Relaxed surfaces of BeS (P42/mnm)

Miller indices refer to the conventional cell with roughly a = 6.0 Å, c = 3.4 Å. A slab's termination, or an adsorbate's site, needn't be the most stable one. Unless it was free, the lattice is the bulk crystal's, which may come from another functional.

A (100) slab (12 Be and 12 S atoms), relaxed in r2SCAN+rVV10:
24
Lattice="3.456 0 0 0 5.8906 0 0 0 29.2832" pbc="T T F"
S 1.728 1.177 6.858
Be 1.728 5.153 7.308
S 0 4.104 7.593
Be 0 1.899 7.722
Be 0 3.908 9.754
S 0 1.811 9.886
S 1.728 4.759 10.561
Be 1.728 1.006 10.708
Be 1.728 4.894 12.692
S 1.728 1.121 12.836
S 0 4.067 13.505
Be 0 1.944 13.652
Be 0 3.947 15.631
S 0 1.824 15.779
S 1.728 4.769 16.447
Be 1.728 0.996 16.591
Be 1.728 4.884 18.575
S 1.728 1.131 18.723
S 0 4.08 19.397
Be 0 1.982 19.529
Be 0 3.991 21.561
S 0 1.787 21.69
Be 1.728 0.737 21.975
S 1.728 4.714 22.425

A (301) slab (24 Be and 24 S atoms), relaxed in r2SCAN+rVV10:
48
Lattice="5.8906 0 0 0 11.9244 0 0 0 22.3928" pbc="T T F"
S 1.148 5.015 6.754
S 1.797 10.978 6.754
S 4.782 1.019 6.931
S 4.054 6.981 6.931
Be 5.123 5.324 7.254
Be 3.713 11.287 7.254
Be 0.829 0.697 7.376
Be 2.117 6.659 7.376
Be 3.955 2.021 8.536
S 1.808 2.092 8.51
Be 4.881 7.983 8.536
S 1.138 8.055 8.51
Be 0.981 4.018 8.595
Be 1.964 9.981 8.595
S 4.73 3.965 8.756
S 4.106 9.927 8.756
S 1.789 5.101 10.216
S 1.156 11.063 10.216
Be 3.916 5.056 10.339
Be 4.919 11.018 10.339
S 4.11 1.01 10.441
Be 1.989 1.057 10.376
Be 0.956 7.019 10.376
S 4.725 6.973 10.441
S 1.165 2.137 11.952
Be 4.934 2.091 12.017
S 1.78 8.099 11.952
Be 3.902 8.053 12.017
Be 1.974 4.054 12.054
Be 0.971 10.016 12.054
S 4.101 4.008 12.177
S 4.735 9.971 12.177
S 1.161 5.144 13.637
S 1.784 11.106 13.637
Be 4.91 5.091 13.797
Be 3.926 11.053 13.797
Be 1.009 1.126 13.856
S 4.753 1.055 13.883
S 4.083 7.017 13.883
Be 1.936 7.088 13.856
Be 3.774 2.451 15.017
Be 5.062 8.413 15.017
Be 0.768 3.785 15.139
Be 2.177 9.747 15.139
S 1.836 2.128 15.462
S 1.109 8.09 15.462
S 4.742 4.094 15.639
S 4.093 10.056 15.639

A (210) slab (16 Be and 16 S atoms), relaxed in r2SCAN+rVV10:
32
Lattice="3.456 0 0 0 13.1717 0 0 0 25.7615" pbc="T T F"
S 1.728 9.502 6.885
Be 0 10.274 7.674
Be 1.728 7.884 8.018
S 0 7.055 8.697
S 0 11.587 9.155
S 1.728 4.147 9.399
Be 0 5.184 9.853
Be 1.728 11.108 10.17
Be 1.728 2.609 10.609
Be 0 7.933 10.723
S 1.728 9.06 10.996
S 0 1.778 11.306
S 0 6.121 11.793
S 1.728 12.065 12.133
Be 0 13.149 12.461
Be 1.728 5.751 12.89
Be 1.728 10.055 12.872
Be 0 2.658 13.301
S 1.728 3.741 13.628
S 0 9.685 13.968
S 0 0.856 14.455
S 1.728 6.746 14.766
Be 0 7.873 15.038
Be 1.728 0.025 15.153
Be 1.728 4.698 15.591
Be 0 10.622 15.909
S 1.728 11.659 16.363
S 0 4.219 16.606
S 0 8.751 17.064
Be 1.728 7.922 17.743
Be 0 5.532 18.087
S 1.728 6.304 18.877

A (110) slab (12 Be and 12 S atoms), relaxed in r2SCAN+rVV10:
24
Lattice="3.456 0 0 0 8.3305 0 0 0 26.0958" pbc="T T F"
S 1.728 5.862 6.864
Be 0 6.85 7.365
S 0 0.241 8.338
Be 1.728 4.667 8.434
S 0 4.11 9.353
Be 1.728 0.134 9.455
S 1.728 6.754 10.885
S 1.728 1.629 11.022
Be 0 5.609 10.987
Be 0 2.767 11.055
Be 1.728 8.303 12.34
S 0 4.229 12.586
S 0 8.266 13.51
Be 1.728 4.193 13.756
Be 0 1.398 15.041
S 1.728 2.536 15.074
Be 0 6.887 15.109
S 1.728 5.741 15.211
Be 1.728 4.031 16.64
S 0 0.055 16.742
Be 1.728 7.829 17.662
S 0 3.924 17.758
Be 0 5.646 18.731
S 1.728 6.634 19.231
